Relaxed structures: Fm-3m NaBr(100) on F-43m TiNiSn(100)

2 cells of NaBr(100) on 2 of TiNiSn(100), with [010] along [001]; the film is strained by +0.1% and +0.1% in the plane and +0.2% along its normal. The learned potential PET-MAD placed the film on the substrate, for up to three pairs of terminations. DFT then relaxed up to 6 Å on each side of the interface, with the rest of the substrate held and the rest of the film rigid, and the same atoms of each slab alone.

The interface (14 Br, 14 Na, 16 Ni, 16 Sn and 16 Ti atoms), relaxed in r2SCAN+rVV10:
76
Lattice="4.1671 4.1671 0 -4.1671 4.1671 0 0 0 56" pbc="T T F"
Ni 0.001 6.252 6.671
Sn -0.001 0.18 7.758
Sn -0.002 3.988 7.758
Ti -1.958 6.255 8.014
Ti 1.958 6.253 8.014
Ni -2.084 4.167 9.355
Ni 2.084 4.166 9.354
Ti 0 0.001 10.804
Ti 0 4.165 10.803
Sn -2.083 6.249 10.861
Sn 2.08 6.249 10.861
Ni 0 2.084 12.302
Ni 0 6.251 12.302
Sn 0 0 13.775
Ti -2.084 2.084 13.775
Ti 2.084 2.084 13.775
Sn 0 4.167 13.775
Ni -2.084 4.167 15.248
Ni 2.084 4.167 15.248
Ti 0 0 16.721
Sn -2.084 2.084 16.721
Sn 2.084 2.084 16.721
Ti 0 4.167 16.721
Ni 0 2.084 18.195
Ni 0 6.251 18.195
Sn 0 0 19.668
Ti -2.084 2.084 19.668
Ti 2.084 2.084 19.668
Sn 0 4.167 19.668
Ni -2.084 4.167 21.141
Ni 2.084 4.167 21.141
Ti 0 0 22.614
Sn -2.084 2.084 22.614
Sn 2.084 2.084 22.614
Ti 0 4.167 22.614
Ni 0 2.084 24.088
Ni 0 6.251 24.088
Sn -0.002 4.171 25.548
Sn -0.002 8.329 25.548
Ti -2.075 2.083 25.556
Ti 2.072 2.083 25.556
Ni -2.086 4.166 27.015
Ni 2.081 4.165 27.015
Ti -0.005 0.066 28.47
Ti -0.005 4.097 28.47
Sn -1.971 6.248 28.529
Sn 1.961 6.248 28.528
Ni -0.006 2.083 29.812
Br -0.01 0.14 31.577
Br -0.01 4.01 31.582
Na -1.885 6.241 31.638
Na 1.865 6.24 31.635
Na -0.018 0.03 34.552
Na -0.018 4.099 34.553
Br -2.058 6.232 34.558
Br 2.023 6.232 34.557
Br -0.018 4.147 37.505
Na -2.102 6.231 37.505
Na 2.065 6.231 37.505
Br -0.018 8.315 37.505
Na -0.018 4.147 40.456
Br -2.102 6.231 40.456
Br 2.065 6.231 40.456
Na -0.018 8.315 40.456
Br -0.018 4.147 43.407
Na -2.102 6.231 43.407
Na 2.065 6.231 43.407
Br -0.018 8.315 43.407
Br -2.102 6.228 46.342
Br 2.065 6.228 46.342
Na -0.01 4.15 46.378
Na -0.01 8.317 46.378
Na -2.099 6.228 49.241
Na 2.068 6.228 49.241
Br -0.017 4.142 49.37
Br -0.017 8.309 49.37

The strained slab of Fm-3m NaBr(100) alone (14 Br and 14 Na atoms), relaxed in r2SCAN+rVV10:
28
Lattice="4.1671 4.1671 0 -4.1671 4.1671 0 0 0 32" pbc="T T F"
Br -0.028 4.129 7.09
Br -0.028 8.295 7.09
Na -2.105 6.212 7.221
Na 2.05 6.213 7.218
Na -0.029 4.131 10.067
Br -2.117 6.214 10.113
Br 2.055 6.214 10.115
Na -0.029 8.299 10.065
Br -0.028 4.136 13.045
Na -2.112 6.219 13.045
Na 2.055 6.219 13.045
Br -0.028 8.303 13.045
Na -0.028 4.136 15.996
Br -2.112 6.219 15.996
Br 2.055 6.219 15.996
Na -0.028 8.303 15.996
Br -0.028 4.136 18.948
Na -2.112 6.219 18.948
Na 2.055 6.219 18.948
Br -0.028 8.303 18.948
Na -0.02 4.138 21.918
Br -2.112 6.216 21.882
Br 2.055 6.216 21.882
Na -0.02 8.305 21.918
Na -2.109 6.216 24.781
Na 2.058 6.216 24.781
Br -0.027 4.13 24.91
Br -0.027 8.297 24.91
